Relaxed structures from a DFT study of interstitial Al at the Lomer edge dislocation in Si (Fd-3m)

They can include metastable forms and reference structures, such as a clean host or a free molecule. Learned potentials proposed many of the starting structures, and made any amorphous part.

The defect in the dipole's cell (AlSi560), relaxed in r2SCAN:
561
Lattice="19.118 -19.3038 -1.9265 19.1181 19.3038 1.9234 0 0 15.3992" pbc="T T T"
Si 31.341 -6.078 -0.065
Si 29.398 -4.642 -0.131
Si 19.218 -17.241 -0.009
Si 21.227 -15.857 -0.008
Si 17.407 -15.832 -0.012
Si 15.89 -11.689 -0.003
Si 19.63 -11.734 -0.006
Si 23.468 -11.724 -0.013
Si 12.124 -11.569 0
Si 25.443 -10.36 -0.018
Si 14.047 -10.301 0
Si 17.778 -10.322 -0.002
Si 21.55 -10.337 -0.005
Si 8.276 -6.475 0.001
Si 12.111 -6.475 0
Si 15.816 -6.31 -0.001
Si 19.519 -6.189 -0.001
Si 23.393 -6.15 0.002
Si 27.36 -6.015 -0.007
Si 10.194 -5.236 0
Si 6.498 -5.022 -0.001
Si 13.891 -5.021 0
Si 17.565 -4.809 0.001
Si 21.379 -4.793 0.007
Si 25.28 -4.713 0.013
Si 33.398 -4.748 -0.03
Si 9.002 -1.239 -0.003
Si 11.38 -1.24 -0.001
Si 5.426 -0.756 -0.005
Si 14.955 -0.756 -0.001
Si 1.569 -0.701 -0.01
Si 18.817 -0.698 0.003
Si 22.683 -0.656 0.008
Si 35.951 -0.659 -0.02
Si 32.032 -0.556 -0.029
Si 26.596 -0.527 0.057
Si 29.959 -3.382 1.754
Si 18.879 -18.582 1.918
Si 17.59 -14.482 1.917
Si 21.404 -14.486 1.917
Si 19.536 -13.1 1.919
Si 23.399 -13.122 1.916
Si 15.822 -13.004 1.922
Si 10.193 -9.02 1.927
Si 14.045 -9.016 1.925
Si 17.776 -8.985 1.923
Si 21.547 -8.945 1.921
Si 25.44 -8.929 1.903
Si 29.322 -8.909 1.908
Si 8.264 -7.75 1.927
Si 12.123 -7.75 1.926
Si 15.887 -7.623 1.925
Si 19.618 -7.557 1.925
Si 23.463 -7.556 1.924
Si 27.364 -7.49 1.894
Si 10.192 -3.992 1.925
Si 6.599 -3.723 1.925
Si 13.786 -3.722 1.925
Si 17.344 -3.455 1.926
Si 21.13 -3.428 1.934
Si 33.714 -3.376 1.898
Si 8.511 -2.473 1.923
Si 11.873 -2.472 1.925
Si 5.017 -2.089 1.922
Si 15.37 -2.087 1.926
Si 19.14 -2.038 1.932
Si 22.944 -2.005 1.943
Si 31.898 -1.955 1.884
Si 35.717 -2.016 1.911
Si 7.944 1.908 1.92
Si 12.432 1.908 1.922
Si 3.952 2.033 1.919
Si 16.423 2.034 1.925
Si 20.274 2.068 1.93
Si 24.035 2.148 1.936
Si 34.55 2.109 1.905
Si 27.614 2.464 1.941
Si 30.988 2.451 1.933
Si 10.188 3.128 1.919
Si 6.051 3.358 1.918
Si 14.325 3.357 1.922
Si 18.267 3.448 1.927
Si 22.071 3.497 1.931
Si 25.692 3.715 1.938
Si 32.916 3.698 1.923
Si 29.307 3.977 1.93
Si 8.259 7.502 1.915
Si 12.13 7.498 1.913
Si 16.037 7.575 1.917
Si 19.87 7.574 1.926
Si 23.611 7.619 1.93
Si 27.379 7.736 1.929
Si 10.197 8.946 1.911
Si 14.064 8.939 1.908
Si 17.953 8.967 1.92
Si 21.725 8.984 1.926
Si 25.459 9.004 1.927
Si 29.313 9.003 1.926
Si 23.693 12.991 1.923
Si 16.151 13.126 1.902
Si 20.001 13.107 1.917
Si 18.147 14.5 1.913
Si 21.948 14.492 1.92
Si 24.978 -3.35 1.954
Si 26.62 -1.722 2.112
Si 28.735 -2.056 3.135
Si 29.391 -4.663 3.732
Si 19.218 -17.24 3.843
Si 21.227 -15.855 3.843
Si 17.402 -15.837 3.841
Si 15.891 -11.689 3.846
Si 19.631 -11.734 3.845
Si 23.472 -11.719 3.841
Si 25.447 -10.351 3.838
Si 17.778 -10.322 3.848
Si 21.55 -10.336 3.846
Si 31.348 -6.053 3.841
Si 27.362 -6.025 3.778
Si 33.406 -4.724 3.842
Si 8.999 -1.24 3.849
Si 5.427 -0.756 3.848
Si 1.571 -0.699 3.846
Si 35.952 -0.655 3.84
Si 32.049 -0.544 3.817
Si 7.553 0.558 3.846
Si 12.821 0.558 3.849
Si 3.623 0.681 3.845
Si 34.14 0.78 3.822
Si 30.487 1.176 3.833
Si 10.19 4.589 3.843
Si 6.174 4.756 3.843
Si 14.205 4.754 3.846
Si 33.013 5.005 3.846
Si 8.232 6.055 3.841
Si 12.149 6.054 3.842
Si 16.1 6.178 3.846
Si 31.233 6.46 3.849
Si 14.072 10.371 3.833
Si 17.963 10.354 3.845
Si 16.052 11.741 3.84
Si 19.89 11.744 3.846
Si 23.62 11.68 3.849
Si 12.158 11.827 3.827
Si 22.167 15.844 3.846
Si 18.399 15.86 3.84
Si 20.375 17.258 3.842
Si 12.125 -11.569 3.85
Si 14.047 -10.3 3.85
Si 8.276 -6.477 3.852
Si 12.109 -6.476 3.852
Si 15.813 -6.312 3.851
Si 19.513 -6.191 3.852
Si 23.383 -6.161 3.857
Si 10.193 -5.237 3.851
Si 6.498 -5.022 3.851
Si 13.889 -5.021 3.851
Si 17.561 -4.809 3.852
Si 21.372 -4.796 3.856
Si 25.266 -4.728 3.863
Si 11.376 -1.24 3.85
Si 14.944 -0.755 3.851
Si 18.792 -0.694 3.858
Si 22.634 -0.641 3.869
Si 16.746 0.683 3.853
Si 20.599 0.728 3.861
Si 24.332 0.92 3.929
Si 28.076 1.198 3.853
Si 18.094 4.818 3.852
Si 21.897 4.841 3.864
Si 25.6 5.016 3.862
Si 29.31 5.225 3.852
Si 19.955 6.214 3.855
Si 23.676 6.309 3.858
Si 27.391 6.462 3.855
Si 21.73 10.319 3.851
Si 25.459 10.288 3.852
Si 26.337 -0.356 3.974
Al 29.266 -2.908 5.622
Si 27.381 -7.444 5.744
Si 31.649 -1.85 5.74
Si 18.866 -18.585 5.766
Si 17.589 -14.483 5.767
Si 21.403 -14.485 5.768
Si 19.535 -13.101 5.769
Si 23.399 -13.121 5.767
Si 15.821 -13.006 5.769
Si 10.193 -9.021 5.779
Si 14.044 -9.018 5.776
Si 17.775 -8.986 5.774
Si 21.546 -8.948 5.774
Si 25.456 -8.907 5.757
Si 29.318 -8.898 5.754
Si 8.265 -7.751 5.778
Si 12.123 -7.751 5.777
Si 15.886 -7.625 5.777
Si 19.617 -7.559 5.776
Si 23.46 -7.56 5.777
Si 10.188 -3.991 5.775
Si 6.587 -3.72 5.775
Si 13.788 -3.721 5.776
Si 17.354 -3.453 5.776
Si 21.162 -3.424 5.78
Si 25.084 -3.306 5.779
Si 33.516 -3.308 5.759
Si 8.504 -2.473 5.774
Si 11.872 -2.473 5.776
Si 4.999 -2.09 5.772
Si 15.376 -2.088 5.775
Si 19.157 -2.039 5.781
Si 22.993 -2.008 5.78
Si 35.612 -2.013 5.761
Si 26.884 -1.784 5.799
Si 7.943 1.908 5.771
Si 12.431 1.908 5.774
Si 3.952 2.034 5.771
Si 16.419 2.036 5.779
Si 20.268 2.072 5.787
Si 34.543 2.101 5.759
Si 30.989 2.436 5.755
Si 27.612 2.462 5.775
Si 10.187 3.129 5.77
Si 6.051 3.358 5.769
Si 14.323 3.358 5.774
Si 18.262 3.45 5.781
Si 22.047 3.524 5.818
Si 25.69 3.717 5.789
Si 32.912 3.694 5.765
Si 29.31 3.969 5.769
Si 8.259 7.504 5.765
Si 12.128 7.501 5.766
Si 16.034 7.579 5.771
Si 19.868 7.576 5.782
Si 23.61 7.621 5.783
Si 27.38 7.737 5.779
Si 10.196 8.948 5.762
Si 14.061 8.945 5.765
Si 17.952 8.968 5.774
Si 21.724 8.985 5.778
Si 25.459 9.005 5.779
Si 29.313 9.004 5.776
Si 23.693 12.99 5.776
Si 16.148 13.133 5.773
Si 20.001 13.107 5.774
Si 18.149 14.501 5.769
Si 21.949 14.491 5.772
Si 23.999 2.187 5.862
Si 29.282 -4.543 7.604
Si 19.213 -17.242 7.691
Si 21.225 -15.856 7.692
Si 17.403 -15.834 7.695
Si 15.889 -11.693 7.697
Si 19.63 -11.734 7.695
Si 23.474 -11.716 7.689
Si 12.124 -11.574 7.702
Si 14.046 -10.304 7.701
Si 17.776 -10.324 7.698
Si 21.549 -10.337 7.697
Si 25.45 -10.346 7.685
Si 8.272 -6.474 7.702
Si 12.108 -6.475 7.701
Si 15.814 -6.311 7.701
Si 19.516 -6.189 7.701
Si 23.386 -6.15 7.698
Si 27.349 -6.011 7.683
Si 31.255 -6.003 7.674
Si 10.191 -5.236 7.701
Si 6.492 -5.021 7.7
Si 13.889 -5.021 7.701
Si 17.564 -4.81 7.701
Si 21.377 -4.796 7.702
Si 25.273 -4.72 7.69
Si 33.339 -4.726 7.67
Si 8.999 -1.239 7.699
Si 11.377 -1.239 7.7
Si 5.42 -0.757 7.697
Si 14.954 -0.756 7.701
Si 1.558 -0.7 7.695
Si 18.817 -0.697 7.706
Si 22.684 -0.653 7.709
Si 35.927 -0.657 7.687
Si 26.562 -0.496 7.74
Si 32.016 -0.53 7.67
Si 7.55 0.557 7.696
Si 12.826 0.556 7.698
Si 3.615 0.679 7.695
Si 16.76 0.681 7.703
Si 20.63 0.721 7.707
Si 34.123 0.783 7.694
Si 28.106 1.226 7.7
Si 30.498 1.215 7.692
Si 10.189 4.591 7.694
Si 6.174 4.757 7.693
Si 14.204 4.755 7.698
Si 18.093 4.819 7.705
Si 21.886 4.856 7.739
Si 25.605 5.019 7.712
Si 33.013 5.002 7.689
Si 29.313 5.217 7.696
Si 8.231 6.057 7.691
Si 12.148 6.055 7.693
Si 16.099 6.179 7.699
Si 19.948 6.224 7.718
Si 23.677 6.31 7.71
Si 27.396 6.461 7.704
Si 31.233 6.457 7.697
Si 21.731 10.318 7.705
Si 25.461 10.287 7.705
Si 14.072 10.37 7.696
Si 17.963 10.353 7.701
Si 16.052 11.737 7.697
Si 19.891 11.742 7.7
Si 23.621 11.678 7.702
Si 12.158 11.824 7.696
Si 22.138 15.849 7.696
Si 18.328 15.876 7.692
Si 20.335 17.26 7.693
Si 24.465 0.816 7.752
Si 18.861 -18.586 9.613
Si 17.592 -14.48 9.618
Si 21.405 -14.484 9.615
Si 19.538 -13.099 9.62
Si 23.401 -13.119 9.615
Si 15.821 -13.006 9.624
Si 10.193 -9.019 9.627
Si 14.044 -9.017 9.625
Si 17.776 -8.986 9.623
Si 21.548 -8.944 9.621
Si 25.445 -8.919 9.616
Si 29.311 -8.899 9.606
Si 8.264 -7.749 9.627
Si 12.123 -7.75 9.626
Si 15.887 -7.624 9.625
Si 19.618 -7.558 9.625
Si 23.463 -7.554 9.621
Si 27.363 -7.465 9.6
Si 10.189 -3.99 9.625
Si 6.584 -3.719 9.624
Si 13.794 -3.72 9.625
Si 17.371 -3.453 9.625
Si 21.198 -3.425 9.628
Si 25.148 -3.331 9.622
Si 33.472 -3.336 9.599
Si 29.307 -3.113 9.56
Si 8.503 -2.472 9.624
Si 11.876 -2.473 9.625
Si 4.992 -2.091 9.621
Si 15.387 -2.09 9.625
Si 19.182 -2.042 9.629
Si 23.041 -2.009 9.629
Si 35.58 -2.014 9.607
Si 27.037 -1.879 9.632
Si 31.575 -1.89 9.583
Si 7.942 1.908 9.62
Si 12.435 1.907 9.623
Si 3.949 2.033 9.619
Si 16.43 2.032 9.627
Si 20.287 2.062 9.632
Si 34.543 2.107 9.616
Si 27.621 2.466 9.625
Si 30.996 2.458 9.614
Si 10.188 3.127 9.619
Si 6.049 3.358 9.618
Si 14.329 3.355 9.623
Si 18.277 3.443 9.627
Si 25.7 3.714 9.636
Si 32.92 3.706 9.619
Si 29.313 3.979 9.627
Si 8.259 7.506 9.615
Si 12.126 7.504 9.615
Si 16.035 7.577 9.625
Si 19.865 7.581 9.639
Si 23.614 7.619 9.635
Si 27.385 7.732 9.632
Si 14.062 8.941 9.619
Si 10.192 8.954 9.609
Si 17.949 8.97 9.629
Si 21.727 8.983 9.63
Si 25.463 9.001 9.63
Si 29.315 9.002 9.628
Si 23.685 12.994 9.625
Si 19.983 13.114 9.621
Si 16.112 13.15 9.613
Si 18.121 14.504 9.614
Si 21.935 14.492 9.621
Si 24.064 2.125 9.67
Si 22.09 3.484 9.652
Si 19.218 -17.241 11.536
Si 21.227 -15.857 11.538
Si 17.404 -15.837 11.538
Si 15.89 -11.69 11.548
Si 19.632 -11.731 11.544
Si 23.471 -11.72 11.543
Si 25.446 -10.352 11.54
Si 14.047 -10.301 11.55
Si 17.777 -10.323 11.548
Si 21.551 -10.334 11.546
Si 15.818 -6.31 11.549
Si 19.521 -6.188 11.549
Si 23.391 -6.153 11.549
Si 27.352 -6.014 11.525
Si 31.281 -6.023 11.52
Si 10.192 -5.236 11.55
Si 6.493 -5.021 11.549
Si 13.892 -5.021 11.55
Si 25.282 -4.725 11.548
Si 33.348 -4.732 11.526
Si 29.316 -4.546 11.498
Si 9.001 -1.238 11.547
Si 11.38 -1.239 11.549
Si 5.419 -0.757 11.545
Si 14.961 -0.757 11.549
Si 1.554 -0.702 11.542
Si 35.92 -0.663 11.532
Si 31.974 -0.552 11.518
Si 7.55 0.556 11.545
Si 12.83 0.556 11.547
Si 3.614 0.678 11.543
Si 34.108 0.767 11.532
Si 30.505 1.229 11.547
Si 10.19 4.589 11.542
Si 6.175 4.757 11.542
Si 14.207 4.753 11.546
Si 33.013 5.003 11.549
Si 8.232 6.056 11.54
Si 12.149 6.053 11.54
Si 16.108 6.168 11.543
Si 14.057 10.383 11.536
Si 17.952 10.362 11.547
Si 16.038 11.747 11.537
Si 19.884 11.746 11.546
Si 23.617 11.68 11.549
Si 12.137 11.844 11.518
Si 22.126 15.849 11.545
Si 18.303 15.875 11.539
Si 20.319 17.258 11.541
Si 12.125 -11.569 11.551
Si 8.273 -6.474 11.551
Si 12.11 -6.474 11.55
Si 17.569 -4.81 11.55
Si 21.385 -4.796 11.552
Si 18.829 -0.7 11.553
Si 22.705 -0.66 11.557
Si 26.652 -0.548 11.58
Si 16.769 0.678 11.551
Si 20.645 0.718 11.556
Si 24.515 0.774 11.578
Si 28.12 1.234 11.554
Si 18.102 4.811 11.55
Si 21.906 4.833 11.569
Si 25.61 5.01 11.563
Si 29.315 5.213 11.56
Si 19.962 6.208 11.558
Si 23.684 6.303 11.559
Si 27.398 6.457 11.559
Si 31.233 6.456 11.553
Si 21.727 10.322 11.551
Si 25.459 10.289 11.552
Si 29.329 -3.105 13.43
Si 31.596 -1.896 13.447
Si 14.068 8.931 13.449
Si 18.879 -18.582 13.461
Si 17.59 -14.481 13.463
Si 21.401 -14.489 13.465
Si 19.537 -13.1 13.467
Si 23.396 -13.127 13.464
Si 15.821 -13.005 13.472
Si 10.193 -9.02 13.477
Si 14.046 -9.016 13.474
Si 17.778 -8.985 13.472
Si 21.55 -8.944 13.472
Si 25.453 -8.914 13.463
Si 29.32 -8.908 13.457
Si 8.265 -7.75 13.476
Si 12.124 -7.75 13.475
Si 15.888 -7.624 13.474
Si 19.62 -7.557 13.474
Si 23.466 -7.553 13.474
Si 27.38 -7.455 13.458
Si 10.191 -3.99 13.474
Si 6.587 -3.719 13.473
Si 13.796 -3.72 13.474
Si 17.372 -3.452 13.475
Si 21.199 -3.426 13.479
Si 25.151 -3.331 13.48
Si 33.492 -3.341 13.452
Si 8.505 -2.472 13.472
Si 11.877 -2.473 13.474
Si 4.996 -2.09 13.47
Si 15.388 -2.089 13.475
Si 19.182 -2.042 13.479
Si 23.042 -2.009 13.484
Si 35.593 -2.013 13.458
Si 27.047 -1.888 13.523
Si 7.944 1.907 13.468
Si 12.436 1.907 13.471
Si 3.952 2.033 13.467
Si 16.431 2.032 13.474
Si 20.288 2.061 13.479
Si 24.077 2.109 13.496
Si 34.543 2.1 13.455
Si 27.624 2.449 13.492
Si 31.002 2.439 13.489
Si 10.189 3.127 13.467
Si 6.051 3.358 13.466
Si 14.33 3.355 13.471
Si 18.278 3.443 13.476
Si 22.099 3.473 13.488
Si 25.706 3.706 13.489
Si 32.92 3.699 13.476
Si 29.317 3.963 13.487
Si 8.258 7.503 13.464
Si 12.127 7.5 13.463
Si 16.04 7.57 13.462
Si 19.869 7.576 13.475
Si 23.614 7.619 13.48
Si 27.381 7.737 13.479
Si 10.193 8.95 13.457
Si 17.953 8.965 13.466
Si 21.727 8.983 13.474
Si 25.461 9.004 13.477
Si 29.314 9.004 13.476
Si 23.686 12.994 13.473
Si 16.119 13.145 13.461
Si 19.985 13.113 13.469
Si 18.123 14.503 13.463
Si 21.936 14.492 13.47
Si 7.553 0.557 15.394
Si 12.827 0.557 15.397
Si 3.622 0.68 15.392
Si 16.761 0.68 15.4
Si 20.631 0.722 15.407
Si 24.485 0.791 15.426
Si 34.138 0.774 15.379
Si 28.116 1.216 15.426
Si 30.509 1.194 15.419
Si 10.19 4.588 15.391
Si 6.175 4.755 15.391
Si 14.206 4.753 15.394
Si 18.097 4.815 15.399
Si 21.9 4.838 15.403
Si 25.605 5.013 15.409
Si 33.013 5.005 15.399
Si 29.311 5.221 15.404
Si 8.232 6.055 15.389
Si 12.15 6.052 15.388
Si 16.103 6.175 15.392
Si 19.957 6.212 15.399
Si 23.679 6.306 15.405
Si 27.393 6.461 15.404
Si 31.232 6.458 15.399
Si 17.966 10.35 15.389
Si 21.732 10.318 15.398
Si 25.46 10.288 15.401
Si 14.082 10.355 15.368
Si 16.056 11.732 15.378
Si 19.892 11.741 15.392
Si 23.62 11.679 15.397
Si 12.171 11.799 15.351
Si 22.132 15.849 15.394
Si 18.313 15.873 15.388
Si 20.325 17.259 15.39
